Relaxed structures: Pnma LaInO3(110) on R-3 CaPdF6(01-12)

1 cell of LaInO3(110) on 2 of CaPdF6(01-12), with [001] along [01-1-1]; the film is strained by −0.3% and −0.3% in the plane and +0.4% along its normal. The learned potential PET-MAD placed the film on the substrate, for up to three pairs of terminations. DFT then relaxed up to 6 Å on each side of the interface, with the rest of the substrate held and the rest of the film rigid, and the same atoms of each slab alone.

The interface (10 Ca, 60 F, 16 In, 16 La, 48 O and 10 Pd atoms), relaxed in r2SCAN+rVV10:
160
Lattice="0 5.7043 0 -10.1161 0 0 0 0 51.2" pbc="T T F"
F -6.681 5.679 6.541
F -1.623 5.679 6.541
F -8.258 3.657 7.533
F -3.2 3.657 7.533
F -9.078 0.579 7.558
F -4.02 0.579 7.558
Pd -7.537 5.327 8.174
Pd -2.479 5.327 8.174
Ca -10.022 2.443 8.301
Ca -4.964 2.443 8.301
F -6.835 1.287 8.817
F -1.777 1.287 8.817
F -6.002 4.363 8.785
F -0.944 4.363 8.785
F -8.384 4.961 9.889
F -3.326 4.961 9.889
F -9.229 2.137 10.331
F -4.171 2.137 10.331
F -6.587 2.762 11.326
F -1.529 2.762 11.326
F -5.749 0.155 11.376
F -0.691 0.155 11.376
Pd -5.058 1.829 11.998
Pd 0 1.829 11.998
Ca -7.587 4.681 11.998
Ca -2.529 4.681 11.998
F -9.428 3.507 12.611
F -4.369 3.507 12.611
F -8.572 0.909 12.658
F -3.514 0.909 12.658
F -5.913 1.52 13.683
F -0.855 1.52 13.683
F -6.732 4.38 14.077
F -1.674 4.38 14.077
F -8.276 2.394 15.149
F -3.218 2.394 15.149
F -9.131 4.991 15.101
F -4.073 4.991 15.101
Ca -5.058 1.219 15.761
Ca 0 1.219 15.761
Pd -7.587 4.071 15.761
Pd -2.529 4.071 15.761
F -6.899 0.045 16.374
F -1.84 0.045 16.374
F -6.043 3.152 16.421
F -0.985 3.152 16.421
F -8.442 3.762 17.446
F -3.384 3.762 17.446
F -9.261 0.919 17.84
F -4.203 0.919 17.84
F -6.602 1.529 18.864
F -1.544 1.529 18.864
F -5.747 4.636 18.912
F -0.689 4.636 18.912
Pd -10.112 0.619 19.53
Pd -5.064 0.594 19.524
Ca -7.638 3.494 19.502
Ca -2.504 3.459 19.522
F -9.494 2.328 20.117
F -8.51 5.48 20.09
F -4.292 2.232 20.189
F -3.543 5.345 20.265
F -5.911 0.179 21.167
F -0.816 0.294 21.225
F -6.795 2.684 21.368
F -8.849 4.223 22.281
F -8.86 1.461 22.806
F -1.204 3.647 22.755
F -3.789 3.658 22.887
Ca -4.568 0.05 23.015
F -2.561 1.179 23.102
Pd -7.672 2.943 23.05
F -6.518 4.45 23.358
F -6.354 1.549 23.548
Ca -0.238 0.008 23.714
Pd -2.389 2.894 24.059
F -8.713 3.649 24.652
F -0.958 1.973 24.947
F -1.957 4.599 25.017
O -4.737 5.193 25.147
F -3.594 2.129 25.393
La -6.975 5.652 25.581
O -9.328 0.593 25.8
O -6.802 2.211 25.918
In -3.448 5.591 26.61
In -8.73 2.564 26.652
O -7.61 4.344 27.41
La -5.412 2.78 27.624
O -0.243 3.308 27.66
O -5.194 0.44 27.88
O -2.169 0.793 27.897
O -3.342 3.899 27.899
La -10.08 5.567 28.057
O -8.08 1.464 28.402
In -1.867 2.675 28.876
In -6.927 5.515 29.093
O -5.838 3.81 29.711
La -3.671 5.435 29.948
O -8.748 4.882 30.053
O -0.482 1.555 30.182
O -1.562 4.362 30.249
O -3.41 2.062 30.349
La -8.473 2.586 30.477
O -6.272 0.949 30.755
In -5.206 2.673 31.413
In -0.149 5.526 31.411
O -4.127 4.413 32.077
La -1.998 2.759 32.359
O -7.031 3.318 32.4
O -8.822 0.934 32.581
O -9.973 3.795 32.663
O -1.665 0.459 32.833
La -6.673 5.623 32.882
O -4.559 1.565 33.162
In -8.529 2.673 33.829
In -3.474 5.526 33.827
O -2.387 3.781 34.493
O -5.282 4.889 34.821
La -0.275 5.426 34.774
O -7.087 1.555 34.996
O -8.242 4.413 35.075
O -10.031 2.029 35.257
La -4.945 2.589 35.298
O -2.822 0.935 35.578
In -1.739 2.673 36.246
In -6.798 5.526 36.245
O -0.66 4.413 36.911
La -8.647 2.759 37.192
O -3.564 3.318 37.234
O -5.355 0.934 37.415
O -6.506 3.795 37.496
O -8.314 0.459 37.667
La -3.206 5.623 37.715
O -1.092 1.565 37.996
In -5.062 2.673 38.662
In -0.006 5.526 38.661
O -9.054 3.783 39.271
La -6.877 5.449 39.556
O -1.843 4.896 39.652
O -3.646 1.515 39.824
O -4.75 4.391 39.944
O -6.589 2.043 40.053
La -1.52 2.594 40.084
O -9.455 0.952 40.386
In -8.407 2.703 40.991
In -3.332 5.508 41.184
O -7.384 4.453 41.63
La -5.234 2.722 42.035
O -0.054 3.438 42.033
O -1.806 0.965 42.108
O -3.008 3.639 42.273
O -4.916 0.465 42.49
La -9.776 0.03 42.562
O -7.728 1.556 42.787
In -1.585 2.665 43.326
In -6.607 5.39 43.372
O -6.018 3.497 44.097
O -8.421 5.014 44.436
O -0.185 1.934 44.533
La -8.169 2.779 44.711

The strained slab of Pnma LaInO3(110) alone (16 In, 16 La and 48 O atoms), relaxed in r2SCAN+rVV10:
80
Lattice="0 5.7043 0 -10.1161 0 0 0 0 33.6" pbc="T T F"
La -7.105 0.011 7.17
O -4.965 4.843 7.239
O -6.907 2.265 7.386
O -9.311 0.721 7.732
In -8.723 2.614 8.451
In -3.604 5.566 8.488
O -7.604 4.46 9.054
La -5.55 2.927 9.292
O -0.304 3.388 9.332
O -2.205 0.852 9.555
O -5.186 0.626 9.726
O -3.404 3.878 9.713
La -10.094 5.642 9.785
O -7.94 1.658 10.179
In -1.88 2.72 10.639
In -6.923 5.616 10.837
O -5.866 3.879 11.445
O -8.739 4.96 11.771
La -3.681 5.504 11.751
O -0.462 1.603 11.882
O -1.564 4.423 12.007
O -3.371 2.101 12.163
La -8.453 2.667 12.261
O -6.262 1.002 12.539
In -5.2 2.737 13.166
In -0.143 5.59 13.164
O -4.121 4.478 13.83
La -1.992 2.824 14.112
O -7.024 3.382 14.153
O -8.816 0.998 14.334
O -9.967 3.859 14.416
O -1.659 0.523 14.586
La -6.667 5.688 14.635
O -4.553 1.629 14.915
In -8.523 2.737 15.582
In -3.467 5.59 15.58
O -2.381 3.846 16.246
La -0.269 5.49 16.527
O -5.277 4.954 16.575
O -7.081 1.619 16.749
O -8.236 4.477 16.828
O -10.025 2.093 17.011
La -4.939 2.653 17.051
O -2.817 0.999 17.331
In -1.733 2.737 17.999
In -6.792 5.59 17.998
O -0.654 4.478 18.664
La -8.641 2.824 18.945
O -3.558 3.382 18.987
O -5.349 0.998 19.168
O -6.5 3.859 19.249
O -8.308 0.523 19.42
La -3.2 5.688 19.468
O -1.086 1.629 19.749
In -5.056 2.737 20.415
In -0.001 5.59 20.414
O -9.048 3.847 21.024
La -6.871 5.514 21.309
O -1.837 4.96 21.405
O -3.64 1.579 21.577
O -4.744 4.456 21.697
O -6.583 2.108 21.806
La -1.514 2.658 21.837
O -9.449 1.017 22.14
In -8.401 2.767 22.744
In -3.325 5.572 22.938
O -7.378 4.518 23.383
La -5.228 2.786 23.788
O -0.048 3.503 23.786
O -1.8 1.029 23.861
O -3.002 3.703 24.026
O -4.91 0.53 24.243
La -9.77 0.094 24.315
O -7.722 1.62 24.54
In -1.579 2.729 25.079
In -6.601 5.455 25.125
O -6.011 3.562 25.85
O -8.415 5.079 26.189
O -0.179 1.998 26.286
La -8.163 2.843 26.465

The interface (10 Ca, 60 F, 16 In, 16 La, 48 O and 10 Pd atoms), relaxed in r2SCAN+rVV10:
160
Lattice="0 5.7043 0 -10.1161 0 0 0 0 51.2" pbc="T T F"
F -6.681 5.679 6.583
F -1.623 5.679 6.583
F -9.078 0.579 7.6
F -4.02 0.579 7.6
F -8.258 3.657 7.575
F -3.2 3.657 7.575
Pd -7.537 5.327 8.216
Pd -2.479 5.327 8.216
Ca -10.022 2.443 8.343
Ca -4.964 2.443 8.343
F -6.002 4.363 8.827
F -0.944 4.363 8.827
F -6.835 1.287 8.859
F -1.777 1.287 8.859
F -8.384 4.961 9.931
F -3.326 4.961 9.931
F -9.229 2.137 10.373
F -4.171 2.137 10.373
F -5.749 0.155 11.418
F -0.691 0.155 11.418
F -6.587 2.762 11.368
F -1.529 2.762 11.368
Pd -5.058 1.829 12.041
Pd 0 1.829 12.041
Ca -7.587 4.681 12.041
Ca -2.529 4.681 12.041
F -8.572 0.909 12.7
F -3.514 0.909 12.7
F -9.428 3.507 12.653
F -4.369 3.507 12.653
F -5.913 1.52 13.725
F -0.855 1.52 13.725
F -6.732 4.38 14.119
F -1.674 4.38 14.119
F -9.131 4.991 15.144
F -4.073 4.991 15.144
F -8.276 2.394 15.191
F -3.218 2.394 15.191
Ca -5.058 1.219 15.803
Ca 0 1.219 15.803
Pd -7.587 4.071 15.803
Pd -2.529 4.071 15.803
F -6.899 0.045 16.416
F -1.84 0.045 16.416
F -6.043 3.152 16.463
F -0.985 3.152 16.463
F -8.442 3.762 17.488
F -3.384 3.762 17.488
F -9.261 0.919 17.882
F -4.203 0.919 17.882
F -6.602 1.529 18.906
F -1.544 1.529 18.906
F -5.747 4.636 18.954
F -0.689 4.636 18.954
Ca -7.609 3.453 19.494
Pd -10.111 0.592 19.556
Pd -5.046 0.604 19.573
Ca -2.499 3.461 19.623
F -9.465 2.301 20.133
F -8.516 5.423 20.112
F -4.316 2.267 20.175
F -3.492 5.393 20.198
F -0.82 0.1 21.213
F -5.764 0.273 21.311
F -6.553 3.309 21.464
F -3.022 3.75 22.187
F -9.05 4.115 22.334
F -8.337 1.384 22.421
F -0.753 2.229 22.579
F -3.138 1.043 22.896
Pd -7.629 3.052 23.01
Ca -4.642 5.09 23.286
Ca -10.056 0.166 23.446
F -6.125 1.968 23.567
Pd -2.288 2.623 23.613
F -6.884 4.755 23.581
F -1.415 4.215 24.276
F -8.773 2.733 24.569
F -3.877 3.052 24.644
F -1.501 1.332 24.927
O -4.722 0.024 25.439
O -9.031 0.088 25.48
La -6.859 1.162 25.763
O -6.551 3.439 25.923
In -3.54 1.222 26.539
In -8.468 4.076 26.531
O -2.28 2.656 27.145
La -0.334 1.126 27.406
O -5.27 1.735 27.657
O -8.379 2.227 27.675
La -5.071 4.098 27.683
O -7.171 5.193 27.826
O -10.105 4.542 27.881
O -2.856 5.62 28.067
In -1.842 3.897 28.833
In -6.857 1.18 29.003
O -0.737 2.181 29.542
O -3.689 3.33 29.805
La -8.778 3.91 29.862
O -5.434 0.075 30.168
O -6.652 2.903 30.175
O -8.412 0.495 30.326
La -3.3 1.028 30.3
O -1.171 5.056 30.588
In -0.1 1.12 31.294
In -5.158 3.973 31.293
O -9.136 2.86 31.959
La -7.008 1.206 32.24
O -1.924 1.765 32.282
O -4.866 2.242 32.544
O -3.716 5.085 32.463
O -6.674 4.61 32.715
La -1.566 4.07 32.763
O -9.568 0.012 33.044
In -3.423 1.12 33.71
In -8.483 3.973 33.709
O -7.397 2.228 34.375
O -0.176 3.336 34.703
La -5.284 3.873 34.655
O -1.98 0.002 34.877
O -3.135 2.86 34.956
O -4.924 0.476 35.139
La -9.955 1.036 35.18
O -7.832 5.086 35.46
In -6.749 1.12 36.128
In -1.691 3.973 36.126
O -5.67 2.86 36.792
La -3.541 1.206 37.074
O -8.573 1.765 37.115
O -0.249 5.085 37.296
O -1.399 2.242 37.378
O -3.207 4.61 37.548
La -8.215 4.07 37.597
O -6.101 0.012 37.877
In -10.072 1.12 38.544
In -5.016 3.973 38.542
O -3.919 2.206 39.233
O -6.814 3.347 39.529
La -1.846 3.857 39.456
O -8.575 0.026 39.608
O -9.809 2.89 39.803
O -1.413 0.446 40.048
La -6.442 1.044 40.005
O -4.32 5.047 40.254
In -8.333 4.07 40.895
In -3.237 1.028 41.016
O -2.216 2.812 41.643
La -0.024 1.404 42.022
O -5.048 1.655 41.955
O -8.016 2.329 42.079
O -6.839 5.169 42.06
O -9.758 4.847 42.34
La -4.8 3.987 42.384
O -2.851 5.489 42.842
In -1.45 4.095 43.156
In -6.628 1.28 43.361
O -0.282 2.743 44.04
O -6.114 3.171 44.149
La -8.241 4.017 44.224
O -7.949 0.455 44.64

The strained slab of Pnma LaInO3(110) alone (16 In, 16 La and 48 O atoms), relaxed in r2SCAN+rVV10:
80
Lattice="0 5.7043 0 -10.1161 0 0 0 0 33.6" pbc="T T F"
O -7.219 3.149 7.074
La -6.909 1.018 7.438
O -9.031 0.166 7.555
O -4.774 5.434 7.669
In -8.535 3.985 8.355
In -3.584 1.079 8.538
O -2.175 2.463 8.872
La -0.222 0.996 9.341
O -5.389 1.837 9.361
O -7.154 5.037 9.634
O -8.319 2.187 9.658
La -5.044 4.098 9.701
O -0.001 4.364 9.757
O -2.846 5.501 10.06
In -1.808 3.734 10.691
In -6.825 1.077 10.804
O -0.732 2.051 11.462
O -3.633 3.15 11.657
La -8.714 3.757 11.724
O -5.364 5.595 11.916
O -6.579 2.732 12.091
O -8.35 0.356 12.172
La -3.208 0.869 12.244
O -1.119 4.913 12.473
In -0.03 0.972 13.169
In -5.089 3.826 13.168
O -9.067 2.712 13.834
La -6.938 1.059 14.115
O -1.854 1.617 14.157
O -3.646 4.938 14.338
O -4.797 2.095 14.419
La -1.497 3.922 14.638
O -6.605 4.463 14.59
O -9.498 5.569 14.919
In -3.353 0.972 15.585
In -8.413 3.826 15.584
O -7.327 2.081 16.25
La -5.215 3.725 16.53
O -0.106 3.189 16.578
O -3.065 2.712 16.832
O -1.911 5.558 16.752
O -4.855 0.328 17.014
La -9.885 0.888 17.055
O -7.762 4.938 17.335
In -6.679 0.972 18.003
In -1.622 3.826 18.002
O -5.6 2.712 18.668
La -3.471 1.059 18.949
O -8.503 1.617 18.99
O -0.179 4.938 19.172
O -1.33 2.095 19.253
O -3.138 4.463 19.424
La -8.146 3.922 19.472
O -6.032 5.569 19.753
In -10.002 0.972 20.419
In -4.946 3.826 20.418
O -3.849 2.058 21.108
La -1.777 3.709 21.331
O -6.744 3.199 21.404
O -8.505 5.583 21.483
O -9.74 2.743 21.678
O -1.344 0.298 21.924
La -6.372 0.896 21.881
O -4.25 4.899 22.129
In -8.264 3.923 22.77
In -3.168 0.881 22.891
O -2.147 2.664 23.518
O -4.978 1.508 23.83
La -10.07 1.256 23.897
O -6.769 5.021 23.935
O -7.946 2.181 23.954
O -9.688 4.699 24.215
La -4.731 3.84 24.259
O -2.782 5.341 24.717
In -1.381 3.947 25.031
In -6.558 1.132 25.236
O -0.212 2.595 25.915
O -6.045 3.024 26.024
La -8.172 3.869 26.099
O -7.879 0.308 26.515
